Relaxed structures from a DFT study of these cases:
- RuO4 adsorbed on amorphous SiO2 with 4.1 F per nm²
- the reaction RuO4 → RuO4* (with its Ru=O added across a bond of the surface's Si, which opens) on amorphous SiO2 with 4.1 F per nm²
- the reaction F* + RuO4 → RuO4F* (bound by one of its O in the place of that F) on amorphous SiO2 with 4.1 F per nm²
- the reaction RuO4 → RuO4 (which only trades O with the surface, and is left with no bond to it) on amorphous SiO2 with 4.1 F per nm²

They can include metastable forms and reference structures, such as a clean host or a free molecule. Learned potentials proposed many of the starting structures, and made any amorphous part.

A slab (F6H6O58RuSi29), relaxed in r2SCAN+rVV10 with the first 34 atoms held:
100
Lattice="12.0481 0 0 -0.1842 12.0409 0 0 0 27.5" pbc="T T F"
H 6.495 8.504 6
H 1.397 2.37 6.221
H 5.891 4.253 6.189
H 11.44 11.547 6.236
O 0.269 11.59 6.618
O 0.771 2.226 6.933
O 8.161 3.645 7.092
H 10.634 4.226 7.212
Si 6.606 3.958 7.436
Si 6.571 8.685 7.449
Si 0.771 0.764 7.654
O 7.192 10.182 7.744
H 2.94 4.14 7.884
Si 9.444 3.98 8.027
O 5.941 2.668 8.148
O 7.549 7.546 8.092
O 5.076 8.57 8.086
O 2.237 0.405 8.21
O 6.488 5.182 8.481
O 9.145 0.083 8.704
O 11.695 0.874 8.784
O 9.067 5.368 8.81
O 3.884 10.753 8.875
O 9.703 2.679 8.951
Si 7.654 6.183 8.968
Si 7.948 10.878 9
Si 3.326 0.06 9.346
Si 10.2 1.178 9.301
Si 4.285 9.267 9.312
O 8.806 9.659 9.647
O 2.968 8.441 9.835
O 6.863 11.426 10.101
O 5.329 9.28 10.562
O 2.308 11.819 10.685
Si 3.018 4.305 9.326
O 3.039 5.901 9.457
O 4.472 1.161 9.658
Si 5.358 2.514 9.661
O 4.377 3.741 9.99
O 1.792 3.623 10.138
O 7.311 6.457 10.52
Si 2.855 7.022 10.573
O 6.538 2.623 10.779
O 10.35 1.104 10.903
Si 9.18 9.484 11.224
O 1.409 6.768 11.27
O 11.731 3.295 11.546
O 10.656 10.031 11.506
O 4.126 7.041 11.594
O 9.046 3.192 11.745
Si 1.3 3.323 11.652
O 9.007 7.968 11.738
Si 7.101 11.502 11.709
Si 10.457 2.378 11.909
Si 4.972 8.402 11.924
Si 7.614 2.451 11.973
Si 7.666 7.083 11.958
Si 1.995 0.293 12.129
O 7.959 0.876 12.055
O 8.14 10.351 12.1
O 1.956 1.925 12.174
O 0.312 11.821 12.351
O 6.407 7.951 12.523
O 1.718 4.569 12.642
Si 1.187 6.116 12.744
O 5.846 11.371 12.73
Si 11.4 10.622 12.812
O 4.005 9.274 12.879
O 7.996 5.929 13.032
O 2.739 11.627 13.258
O 10.717 1.851 13.402
O 11.722 6.091 13.353
O 0.213 9.368 13.358
O 7.11 2.828 13.468
O 1.927 7.207 13.705
O 4.135 3.046 13.926
O 10.352 11.279 13.878
Si 3.353 10.292 13.96
Si 1.133 8.485 14.359
Si 5.891 11.401 14.372
Si 10.262 0.734 14.465
Si 8.546 5.675 14.514
F 9.184 4.234 14.583
Si 7.37 1.942 14.813
O 6.183 0.858 14.93
O 8.738 1.081 14.859
Si 11.313 6.477 14.894
O 9.717 6.703 14.935
O 2.269 9.505 14.879
F 7.112 10.536 14.857
O 4.534 10.77 14.941
O 1.733 2.339 15.064
Ru 3.155 3.214 15.287
O 0.078 7.794 15.391
O 2.788 4.839 15.532
F 7.37 5.775 15.537
F 11.136 0.877 15.761
F 11.696 5.276 15.833
F 7.269 2.9 16.045
O 3.971 2.615 16.627

A slab (F6H6O58RuSi29), relaxed in r2SCAN+rVV10 with the first 34 atoms held:
100
Lattice="12.0481 0 0 -0.1842 12.0409 0 0 0 27.5" pbc="T T F"
H 6.495 8.504 6
H 1.397 2.37 6.221
H 5.891 4.253 6.189
H 11.44 11.547 6.236
O 0.269 11.59 6.618
O 0.771 2.226 6.933
O 8.161 3.645 7.092
H 10.634 4.226 7.212
Si 6.606 3.958 7.436
Si 6.571 8.685 7.449
Si 0.771 0.764 7.654
O 7.192 10.182 7.744
H 2.94 4.14 7.884
Si 9.444 3.98 8.027
O 5.941 2.668 8.148
O 7.549 7.546 8.092
O 5.076 8.57 8.086
O 2.237 0.405 8.21
O 6.488 5.182 8.481
O 9.145 0.083 8.704
O 11.695 0.874 8.784
O 9.067 5.368 8.81
O 3.884 10.753 8.875
O 9.703 2.679 8.951
Si 7.654 6.183 8.968
Si 7.948 10.878 9
Si 3.326 0.06 9.346
Si 10.2 1.178 9.301
Si 4.285 9.267 9.312
O 8.806 9.659 9.647
O 2.968 8.441 9.835
O 6.863 11.426 10.101
O 5.329 9.28 10.562
O 2.308 11.819 10.685
Si 3.02 4.298 9.328
O 3.027 5.893 9.462
O 4.471 1.163 9.659
Si 5.361 2.513 9.662
O 4.386 3.746 9.99
O 1.808 3.592 10.143
O 7.306 6.457 10.518
Si 2.845 7.022 10.572
O 6.543 2.616 10.777
O 10.355 1.107 10.903
Si 9.179 9.483 11.224
O 1.391 6.777 11.257
O 10.654 10.034 11.504
O 11.746 3.29 11.555
O 4.114 7.04 11.596
O 9.051 3.192 11.747
Si 1.316 3.318 11.665
O 9.004 7.966 11.736
Si 7.102 11.501 11.709
Si 10.464 2.38 11.909
Si 4.967 8.399 11.924
Si 7.62 2.446 11.971
Si 7.661 7.084 11.954
Si 2.002 0.291 12.134
O 7.969 0.871 12.052
O 8.137 10.346 12.1
O 1.967 1.924 12.211
O 0.314 11.822 12.352
O 6.4 7.946 12.523
O 1.733 4.584 12.624
Si 1.18 6.117 12.73
O 5.848 11.374 12.73
Si 11.396 10.627 12.809
O 4.001 9.275 12.871
O 7.993 5.928 13.026
O 2.74 11.616 13.259
O 10.716 1.854 13.404
O 11.725 6.08 13.36
O 0.2 9.372 13.364
O 7.108 2.816 13.464
O 1.924 7.225 13.674
O 10.345 11.283 13.873
Si 3.358 10.285 13.963
O 4.869 4.722 14.081
Si 1.131 8.49 14.354
Si 5.895 11.395 14.374
Si 10.26 0.736 14.465
Si 8.549 5.694 14.506
F 9.17 4.249 14.598
Si 7.368 1.94 14.814
O 6.186 0.851 14.933
O 8.74 1.086 14.868
Si 11.313 6.477 14.897
O 9.718 6.725 14.917
O 2.266 9.504 14.88
F 7.121 10.535 14.852
O 4.542 10.757 14.942
O 4.529 7.144 15.348
O 0.092 7.785 15.391
Ru 4.257 5.484 15.453
F 7.372 5.82 15.533
O 2.601 5.19 15.553
F 11.147 0.877 15.752
F 11.651 5.28 15.854
F 7.261 2.908 16.039
O 4.989 4.866 16.831

A slab (F6H6O58RuSi29), relaxed in r2SCAN+rVV10 with the first 34 atoms held:
100
Lattice="12.0481 0 0 -0.1842 12.0409 0 0 0 27.5" pbc="T T F"
H 6.495 8.504 6
H 1.397 2.37 6.221
H 5.891 4.253 6.189
H 11.44 11.547 6.236
O 0.269 11.59 6.618
O 0.771 2.226 6.933
O 8.161 3.645 7.092
H 10.634 4.226 7.212
Si 6.606 3.958 7.436
Si 6.571 8.685 7.449
Si 0.771 0.764 7.654
O 7.192 10.182 7.744
H 2.94 4.14 7.884
Si 9.444 3.98 8.027
O 5.941 2.668 8.148
O 7.549 7.546 8.092
O 5.076 8.57 8.086
O 2.237 0.405 8.21
O 6.488 5.182 8.481
O 9.145 0.083 8.704
O 11.695 0.874 8.784
O 9.067 5.368 8.81
O 3.884 10.753 8.875
O 9.703 2.679 8.951
Si 7.654 6.183 8.968
Si 7.948 10.878 9
Si 3.326 0.06 9.346
Si 10.2 1.178 9.301
Si 4.285 9.267 9.312
O 8.806 9.659 9.647
O 2.968 8.441 9.835
O 6.863 11.426 10.101
O 5.329 9.28 10.562
O 2.308 11.819 10.685
Si 3.014 4.297 9.328
O 3.01 5.892 9.462
O 4.471 1.164 9.659
Si 5.36 2.515 9.663
O 4.382 3.747 9.99
O 1.802 3.586 10.139
O 7.306 6.455 10.518
Si 2.846 7.022 10.573
O 6.537 2.624 10.788
O 10.353 1.106 10.902
Si 9.181 9.476 11.222
O 1.401 6.782 11.278
O 10.662 10.014 11.499
O 11.74 3.295 11.557
O 4.126 7.036 11.578
Si 1.311 3.311 11.66
O 9.004 7.96 11.736
Si 7.103 11.496 11.709
O 9.048 3.185 11.761
Si 10.464 2.375 11.912
Si 4.97 8.394 11.921
Si 7.615 2.444 11.981
Si 7.66 7.079 11.957
Si 2.001 0.285 12.135
O 7.962 0.87 12.054
O 8.148 10.349 12.099
O 1.953 1.917 12.206
O 0.318 11.806 12.345
O 6.407 7.954 12.52
O 1.745 4.574 12.62
Si 1.193 6.11 12.746
O 5.852 11.363 12.734
Si 11.413 10.601 12.802
O 4.002 9.261 12.879
O 7.981 5.921 13.028
O 0.229 9.347 13.344
O 2.741 11.609 13.259
O 10.735 1.833 13.398
O 11.736 6.067 13.371
O 7.105 2.804 13.482
O 1.941 7.197 13.708
O 10.369 11.253 13.874
Si 3.358 10.28 13.962
O 4.726 5.586 14.133
O 3.993 2.941 14.352
Si 1.141 8.474 14.359
Si 5.902 11.375 14.378
Si 10.287 0.71 14.456
Si 8.548 5.679 14.504
F 9.198 4.242 14.568
Si 7.397 1.908 14.819
F 7.116 10.495 14.849
O 8.764 1.049 14.85
Si 11.304 6.477 14.9
O 9.709 6.725 14.904
O 2.273 9.494 14.885
O 4.542 10.751 14.943
O 6.214 0.824 14.953
Ru 4.011 4.434 15.132
O 0.082 7.788 15.39
O 2.436 4.91 15.5
F 7.385 5.761 15.545
F 11.172 0.859 15.743
F 11.627 5.289 15.874
F 7.326 2.867 16.052
O 4.886 4.309 16.559

A slab (F6H6O58RuSi29), relaxed in r2SCAN+rVV10 with the first 34 atoms held:
100
Lattice="12.0481 0 0 -0.1842 12.0409 0 0 0 27.5" pbc="T T F"
H 6.495 8.504 6
H 1.397 2.37 6.221
H 5.891 4.253 6.189
H 11.44 11.547 6.236
O 0.269 11.59 6.618
O 0.771 2.226 6.933
O 8.161 3.645 7.092
H 10.634 4.226 7.212
Si 6.606 3.958 7.436
Si 6.571 8.685 7.449
Si 0.771 0.764 7.654
O 7.192 10.182 7.744
H 2.94 4.14 7.884
Si 9.444 3.98 8.027
O 5.941 2.668 8.148
O 7.549 7.546 8.092
O 5.076 8.57 8.086
O 2.237 0.405 8.21
O 6.488 5.182 8.481
O 9.145 0.083 8.704
O 11.695 0.874 8.784
O 9.067 5.368 8.81
O 3.884 10.753 8.875
O 9.703 2.679 8.951
Si 7.654 6.183 8.968
Si 7.948 10.878 9
Si 3.326 0.06 9.346
Si 10.2 1.178 9.301
Si 4.285 9.267 9.312
O 8.806 9.659 9.647
O 2.968 8.441 9.835
O 6.863 11.426 10.101
O 5.329 9.28 10.562
O 2.308 11.819 10.685
Si 3.015 4.295 9.328
O 3.006 5.891 9.461
O 4.47 1.165 9.66
Si 5.36 2.515 9.662
O 4.385 3.749 9.99
O 1.807 3.581 10.141
O 7.307 6.455 10.518
Si 2.845 7.021 10.572
O 6.54 2.62 10.782
O 10.354 1.106 10.903
Si 9.182 9.478 11.223
O 1.4 6.782 11.278
O 10.661 10.019 11.504
O 11.744 3.293 11.558
O 4.128 7.033 11.575
Si 1.316 3.31 11.663
O 9.006 7.961 11.735
Si 7.103 11.495 11.709
O 9.049 3.186 11.758
Si 10.466 2.377 11.912
Si 4.97 8.392 11.92
Si 7.616 2.444 11.977
Si 7.661 7.081 11.956
Si 2.004 0.284 12.136
O 7.961 0.869 12.057
O 8.147 10.348 12.098
O 1.96 1.917 12.213
O 0.319 11.808 12.352
O 6.407 7.954 12.519
O 1.75 4.574 12.621
Si 1.194 6.109 12.747
O 5.85 11.357 12.731
Si 11.407 10.609 12.809
O 3.999 9.256 12.876
O 7.982 5.923 13.029
O 2.744 11.607 13.258
O 10.731 1.841 13.401
O 11.738 6.063 13.374
O 0.216 9.354 13.36
O 7.099 2.809 13.474
O 1.938 7.203 13.705
O 10.359 11.266 13.876
Si 3.358 10.275 13.962
O 4.706 5.699 14.197
Si 1.137 8.475 14.363
Si 5.903 11.371 14.373
Si 10.277 0.723 14.461
O 4.13 3.026 14.512
Si 8.546 5.684 14.507
F 9.184 4.243 14.579
Si 7.379 1.918 14.815
F 7.122 10.497 14.845
O 6.209 0.82 14.943
O 8.756 1.074 14.86
Si 11.307 6.472 14.903
O 9.712 6.726 14.904
O 2.272 9.494 14.885
O 4.546 10.741 14.941
Ru 4.036 4.548 15.228
O 0.086 7.781 15.395
O 2.424 4.938 15.527
F 7.383 5.78 15.547
F 11.163 0.868 15.749
F 11.622 5.283 15.876
F 7.276 2.883 16.043
O 4.873 4.54 16.681

A slab (F6H6O58RuSi29), relaxed in r2SCAN+rVV10 with the first 34 atoms held:
100
Lattice="12.0481 0 0 -0.1842 12.0409 0 0 0 27.5" pbc="T T F"
H 6.495 8.504 6
H 1.397 2.37 6.221
H 5.891 4.253 6.189
H 11.44 11.547 6.236
O 0.269 11.59 6.618
O 0.771 2.226 6.933
O 8.161 3.645 7.092
H 10.634 4.226 7.212
Si 6.606 3.958 7.436
Si 6.571 8.685 7.449
Si 0.771 0.764 7.654
O 7.192 10.182 7.744
H 2.94 4.14 7.884
Si 9.444 3.98 8.027
O 5.941 2.668 8.148
O 7.549 7.546 8.092
O 5.076 8.57 8.086
O 2.237 0.405 8.21
O 6.488 5.182 8.481
O 9.145 0.083 8.704
O 11.695 0.874 8.784
O 9.067 5.368 8.81
O 3.884 10.753 8.875
O 9.703 2.679 8.951
Si 7.654 6.183 8.968
Si 7.948 10.878 9
Si 3.326 0.06 9.346
Si 10.2 1.178 9.301
Si 4.285 9.267 9.312
O 8.806 9.659 9.647
O 2.968 8.441 9.835
O 6.863 11.426 10.101
O 5.329 9.28 10.562
O 2.308 11.819 10.685
Si 3.019 4.297 9.328
O 3.024 5.893 9.463
O 4.471 1.163 9.66
Si 5.361 2.514 9.662
O 4.386 3.746 9.99
O 1.807 3.589 10.141
O 7.307 6.456 10.518
Si 2.844 7.022 10.572
O 6.543 2.618 10.778
O 10.355 1.106 10.903
Si 9.179 9.483 11.223
O 1.391 6.78 11.26
O 10.655 10.032 11.504
O 11.745 3.29 11.555
O 4.115 7.04 11.595
O 9.051 3.192 11.748
Si 1.316 3.317 11.664
O 9.004 7.966 11.736
Si 7.102 11.501 11.709
Si 10.464 2.379 11.909
Si 4.967 8.399 11.923
Si 7.62 2.447 11.972
Si 7.662 7.083 11.955
Si 2.002 0.289 12.135
O 7.968 0.872 12.052
O 8.138 10.347 12.1
O 1.966 1.923 12.211
O 0.316 11.819 12.353
O 6.4 7.945 12.523
O 1.735 4.583 12.621
Si 1.182 6.116 12.732
O 5.848 11.374 12.731
Si 11.398 10.624 12.81
O 4.002 9.273 12.874
O 7.995 5.929 13.027
O 2.743 11.616 13.259
O 10.718 1.851 13.404
O 11.727 6.079 13.363
O 0.201 9.367 13.364
O 7.107 2.816 13.465
O 1.927 7.222 13.678
O 10.346 11.28 13.873
O 4.882 4.781 14.029
Si 3.359 10.285 13.964
Si 1.133 8.488 14.355
Si 5.895 11.396 14.375
Si 10.261 0.733 14.464
Si 8.549 5.697 14.508
F 9.167 4.25 14.602
Si 7.37 1.938 14.815
O 6.185 0.853 14.934
O 8.74 1.082 14.865
Si 11.315 6.476 14.9
O 9.72 6.726 14.918
O 2.266 9.505 14.879
F 7.121 10.536 14.854
O 4.542 10.758 14.943
Ru 4.249 5.462 15.435
O 4.489 7.13 15.413
O 0.095 7.784 15.394
O 2.599 5.131 15.513
F 7.372 5.828 15.534
F 11.146 0.875 15.752
F 11.651 5.28 15.858
F 7.269 2.905 16.041
O 4.99 4.791 16.783

A slab (F6H6O58RuSi29), relaxed in r2SCAN+rVV10 with the first 34 atoms held:
100
Lattice="12.0481 0 0 -0.1842 12.0409 0 0 0 27.5" pbc="T T F"
H 6.495 8.504 6
H 1.397 2.37 6.221
H 5.891 4.253 6.189
H 11.44 11.547 6.236
O 0.269 11.59 6.618
O 0.771 2.226 6.933
O 8.161 3.645 7.092
H 10.634 4.226 7.212
Si 6.606 3.958 7.436
Si 6.571 8.685 7.449
Si 0.771 0.764 7.654
O 7.192 10.182 7.744
H 2.94 4.14 7.884
Si 9.444 3.98 8.027
O 5.941 2.668 8.148
O 7.549 7.546 8.092
O 5.076 8.57 8.086
O 2.237 0.405 8.21
O 6.488 5.182 8.481
O 9.145 0.083 8.704
O 11.695 0.874 8.784
O 9.067 5.368 8.81
O 3.884 10.753 8.875
O 9.703 2.679 8.951
Si 7.654 6.183 8.968
Si 7.948 10.878 9
Si 3.326 0.06 9.346
Si 10.2 1.178 9.301
Si 4.285 9.267 9.312
O 8.806 9.659 9.647
O 2.968 8.441 9.835
O 6.863 11.426 10.101
O 5.329 9.28 10.562
O 2.308 11.819 10.685
Si 3.014 4.298 9.33
O 3.018 5.893 9.47
O 4.471 1.163 9.659
Si 5.359 2.514 9.661
O 4.382 3.746 9.989
O 1.803 3.595 10.146
O 7.305 6.459 10.517
Si 2.849 7.025 10.578
O 6.538 2.621 10.78
O 10.344 1.099 10.902
Si 9.181 9.48 11.223
O 1.4 6.793 11.277
O 11.736 3.28 11.548
O 10.66 10.019 11.502
O 4.122 7.04 11.597
Si 1.305 3.314 11.666
O 9.005 7.964 11.737
Si 7.101 11.497 11.71
O 9.045 3.185 11.755
Si 10.457 2.37 11.91
Si 4.968 8.403 11.925
Si 7.612 2.446 11.976
Si 7.66 7.085 11.953
Si 1.995 0.29 12.132
O 7.957 0.871 12.057
O 8.145 10.35 12.1
O 1.963 1.924 12.21
O 0.304 11.829 12.334
O 6.405 7.955 12.519
O 1.705 4.579 12.632
Si 1.171 6.116 12.738
O 5.847 11.36 12.731
Si 11.409 10.618 12.8
O 3.988 9.279 12.861
O 7.983 5.92 13.019
O 11.702 6.107 13.339
O 0.246 9.376 13.336
O 2.72 11.609 13.265
O 10.719 1.839 13.402
O 7.095 2.817 13.47
O 1.917 7.187 13.723
O 10.36 11.264 13.873
Si 3.35 10.281 13.963
Si 1.129 8.483 14.362
Si 5.891 11.386 14.374
Si 10.262 0.718 14.46
Si 8.539 5.659 14.494
F 9.188 4.223 14.561
Si 7.369 1.928 14.813
O 6.185 0.843 14.933
O 8.738 1.066 14.851
O 4.132 5.022 14.862
Si 11.293 6.492 14.881
O 9.693 6.697 14.929
O 2.276 9.485 14.891
F 7.111 10.521 14.858
O 4.532 10.761 14.94
O 4.93 7.629 15.261
O 0.037 7.821 15.371
F 7.357 5.737 15.516
F 11.138 0.865 15.754
F 11.694 5.298 15.82
F 7.285 2.886 16.047
Ru 4.221 6.278 15.979
O 2.673 6.68 16.507
O 5.127 5.795 17.306

A slab (F6H6O54Si29), relaxed in r2SCAN+rVV10 with the first 34 atoms held:
95
Lattice="12.0481 0 0 -0.1842 12.0409 0 0 0 27.5" pbc="T T F"
H 6.495 8.504 6
H 1.397 2.37 6.221
H 5.891 4.253 6.189
H 11.44 11.547 6.236
O 0.269 11.59 6.618
O 0.771 2.226 6.933
O 8.161 3.645 7.092
H 10.634 4.226 7.212
Si 6.606 3.958 7.436
Si 6.571 8.685 7.449
Si 0.771 0.764 7.654
O 7.192 10.182 7.744
H 2.94 4.14 7.884
Si 9.444 3.98 8.027
O 5.941 2.668 8.148
O 7.549 7.546 8.092
O 5.076 8.57 8.086
O 2.237 0.405 8.21
O 6.488 5.182 8.481
O 9.145 0.083 8.704
O 11.695 0.874 8.784
O 9.067 5.368 8.81
O 3.884 10.753 8.875
O 9.703 2.679 8.951
Si 7.654 6.183 8.968
Si 7.948 10.878 9
Si 3.326 0.06 9.346
Si 10.2 1.178 9.301
Si 4.285 9.267 9.312
O 8.806 9.659 9.647
O 2.968 8.441 9.835
O 6.863 11.426 10.101
O 5.329 9.28 10.562
O 2.308 11.819 10.685
Si 3.015 4.288 9.326
O 3.008 5.884 9.456
O 4.472 1.164 9.661
Si 5.364 2.516 9.666
O 4.386 3.749 9.989
O 1.809 3.56 10.133
O 7.338 6.421 10.538
Si 2.847 7.017 10.563
O 6.535 2.633 10.799
O 10.342 1.092 10.903
Si 9.187 9.493 11.219
O 1.397 6.783 11.255
O 10.669 10.026 11.491
O 11.752 3.256 11.557
O 4.125 7.026 11.573
O 9.057 3.189 11.747
Si 1.322 3.29 11.658
O 9.015 7.976 11.722
Si 7.096 11.498 11.711
Si 10.461 2.362 11.911
Si 4.961 8.392 11.913
Si 7.621 2.458 11.989
Si 7.675 7.095 11.962
Si 2 0.271 12.139
O 7.94 0.877 12.066
O 8.154 10.363 12.099
O 1.975 1.904 12.219
O 0.31 11.809 12.352
O 6.401 7.959 12.493
O 1.744 4.562 12.601
Si 1.18 6.089 12.708
O 5.835 11.345 12.72
Si 11.408 10.6 12.806
O 3.985 9.238 12.878
O 8.022 6.05 13.149
O 11.707 6.036 13.297
O 2.72 11.576 13.263
O 10.692 1.837 13.412
O 0.206 9.339 13.357
O 7.164 2.842 13.501
O 1.908 7.157 13.704
O 10.356 11.248 13.871
Si 3.332 10.244 13.97
Si 1.102 8.43 14.357
Si 5.869 11.386 14.364
Si 10.253 0.696 14.461
Si 8.281 6.398 14.706
Si 7.373 1.906 14.823
O 6.153 0.857 14.895
O 8.726 1.019 14.854
Si 11.393 6.297 14.885
O 2.249 9.444 14.883
F 7.1 10.553 14.863
O 4.521 10.736 14.937
F 7.868 7.886 14.989
O 9.817 6.235 15.125
O 0.026 7.707 15.351
F 7.401 5.469 15.598
F 0.001 5.138 15.719
F 11.135 0.851 15.75
F 7.34 2.824 16.085

A slab (F6H6O58RuSi29), relaxed in r2SCAN+rVV10 with the first 34 atoms held:
100
Lattice="12.0481 0 0 -0.1842 12.0409 0 0 0 27.5" pbc="T T F"
H 6.495 8.504 6
H 1.397 2.37 6.221
H 5.891 4.253 6.189
H 11.44 11.547 6.236
O 0.269 11.59 6.618
O 0.771 2.226 6.933
O 8.161 3.645 7.092
H 10.634 4.226 7.212
Si 6.606 3.958 7.436
Si 6.571 8.685 7.449
Si 0.771 0.764 7.654
O 7.192 10.182 7.744
H 2.94 4.14 7.884
Si 9.444 3.98 8.027
O 5.941 2.668 8.148
O 7.549 7.546 8.092
O 5.076 8.57 8.086
O 2.237 0.405 8.21
O 6.488 5.182 8.481
O 9.145 0.083 8.704
O 11.695 0.874 8.784
O 9.067 5.368 8.81
O 3.884 10.753 8.875
O 9.703 2.679 8.951
Si 7.654 6.183 8.968
Si 7.948 10.878 9
Si 3.326 0.06 9.346
Si 10.2 1.178 9.301
Si 4.285 9.267 9.312
O 8.806 9.659 9.647
O 2.968 8.441 9.835
O 6.863 11.426 10.101
O 5.329 9.28 10.562
O 2.308 11.819 10.685
Si 2.979 4.283 9.341
O 2.849 5.866 9.557
O 4.459 1.18 9.66
Si 5.349 2.532 9.664
O 4.382 3.781 9.969
O 1.816 3.479 10.137
O 7.252 6.49 10.489
Si 2.825 7.045 10.632
O 6.507 2.639 10.814
O 10.341 1.088 10.906
Si 9.198 9.46 11.225
O 11.712 3.283 11.512
O 1.432 6.933 11.462
O 4.157 7.017 11.57
O 10.691 9.932 11.574
O 9.029 3.188 11.743
Si 1.279 3.281 11.657
O 8.979 7.941 11.727
Si 7.113 11.49 11.708
Si 10.44 2.376 11.895
Si 7.613 7.098 11.925
Si 4.972 8.397 11.902
Si 7.595 2.459 12
O 7.926 0.881 12.076
O 8.185 10.367 12.088
Si 2.007 0.238 12.157
O 1.843 1.863 12.239
O 6.403 8.004 12.526
O 0.421 11.569 12.491
O 1.714 4.574 12.579
O 5.867 11.303 12.725
Si 1.062 6.071 12.79
O 3.97 9.253 12.805
Si 11.36 10.497 12.941
O 7.813 5.883 12.956
O 11.523 5.785 13.082
O 2.88 11.686 13.23
O 10.706 1.869 13.397
O 7.147 2.84 13.52
O -0.118 9.2 13.724
Si 3.371 10.284 13.892
O 10.295 11.296 13.876
O 1.542 7.028 14.03
Si 5.908 11.338 14.366
Si 10.26 0.746 14.463
Si 8.11 5.857 14.53
Si 11.002 5.586 14.611
Si 0.995 8.455 14.646
O 9.488 5.045 14.73
O 2.226 9.509 14.679
Si 7.36 1.899 14.84
O 6.177 0.81 14.896
O 8.745 1.074 14.882
F 7.149 10.516 14.87
O 4.564 10.664 14.913
F 8.278 7.334 15.056
F 11.922 4.529 15.331
F 6.925 5.232 15.323
O 11.185 7.059 15.258
F 11.171 0.898 15.733
F 7.283 2.792 16.119
O 0.678 8.459 16.269
Ru 11.21 7.705 17.141
O 10.165 9.007 17.179
O 10.235 6.338 17.355
O 0.058 7.684 18.561

A slab (F6H6O58RuSi29), relaxed in r2SCAN+rVV10 with the first 34 atoms held:
100
Lattice="12.0481 0 0 -0.1842 12.0409 0 0 0 27.5" pbc="T T F"
H 6.495 8.504 6
H 1.397 2.37 6.221
H 5.891 4.253 6.189
H 11.44 11.547 6.236
O 0.269 11.59 6.618
O 0.771 2.226 6.933
O 8.161 3.645 7.092
H 10.634 4.226 7.212
Si 6.606 3.958 7.436
Si 6.571 8.685 7.449
Si 0.771 0.764 7.654
O 7.192 10.182 7.744
H 2.94 4.14 7.884
Si 9.444 3.98 8.027
O 5.941 2.668 8.148
O 7.549 7.546 8.092
O 5.076 8.57 8.086
O 2.237 0.405 8.21
O 6.488 5.182 8.481
O 9.145 0.083 8.704
O 11.695 0.874 8.784
O 9.067 5.368 8.81
O 3.884 10.753 8.875
O 9.703 2.679 8.951
Si 7.654 6.183 8.968
Si 7.948 10.878 9.001
Si 3.326 0.06 9.347
Si 10.2 1.178 9.301
Si 4.285 9.267 9.312
O 8.806 9.659 9.647
O 2.968 8.441 9.835
O 6.863 11.426 10.101
O 5.329 9.28 10.562
O 2.308 11.819 10.685
Si 3.014 4.298 9.33
O 3.015 5.893 9.471
O 4.471 1.163 9.66
Si 5.359 2.515 9.661
O 4.382 3.746 9.989
O 1.803 3.593 10.146
O 7.308 6.454 10.519
Si 2.851 7.025 10.58
O 6.537 2.623 10.782
O 10.347 1.1 10.902
Si 9.18 9.478 11.223
O 1.406 6.794 11.286
O 10.659 10.016 11.5
O 11.737 3.284 11.552
O 4.127 7.041 11.593
Si 1.306 3.316 11.666
O 9.007 7.961 11.738
Si 7.102 11.498 11.709
O 9.049 3.186 11.751
Si 10.46 2.37 11.91
Si 4.972 8.402 11.927
Si 7.615 2.447 11.975
Si 7.663 7.081 11.955
Si 1.991 0.289 12.13
O 7.96 0.873 12.053
O 8.144 10.349 12.101
O 1.959 1.922 12.21
O 0.302 11.821 12.333
O 6.411 7.957 12.516
O 1.716 4.576 12.633
Si 1.182 6.115 12.747
O 5.849 11.37 12.733
Si 11.411 10.609 12.799
O 3.999 9.277 12.872
O 7.983 5.92 13.025
O 11.712 6.098 13.345
O 0.243 9.363 13.335
O 2.717 11.607 13.258
O 10.722 1.833 13.4
O 7.105 2.818 13.471
O 1.924 7.182 13.734
O 10.364 11.254 13.874
Si 3.344 10.282 13.961
Si 1.133 8.478 14.361
Si 5.877 11.406 14.375
Si 10.268 0.71 14.456
F 9.22 4.21 14.532
Si 8.555 5.639 14.492
O 8.74 1.048 14.84
Si 7.384 1.929 14.813
O 6.187 0.858 14.936
Si 11.302 6.484 14.886
O 9.703 6.684 14.928
O 2.272 9.489 14.89
F 7.081 10.52 14.877
O 4.515 10.788 14.938
O 0.051 7.811 15.38
O 5.387 7.942 15.381
F 7.382 5.675 15.528
F 11.141 0.861 15.752
F 11.703 5.293 15.829
F 7.323 2.88 16.052
O 7.774 8.26 16.743
Ru 6.101 8.189 16.89
O 5.542 9.639 17.532
O 5.677 6.933 17.924
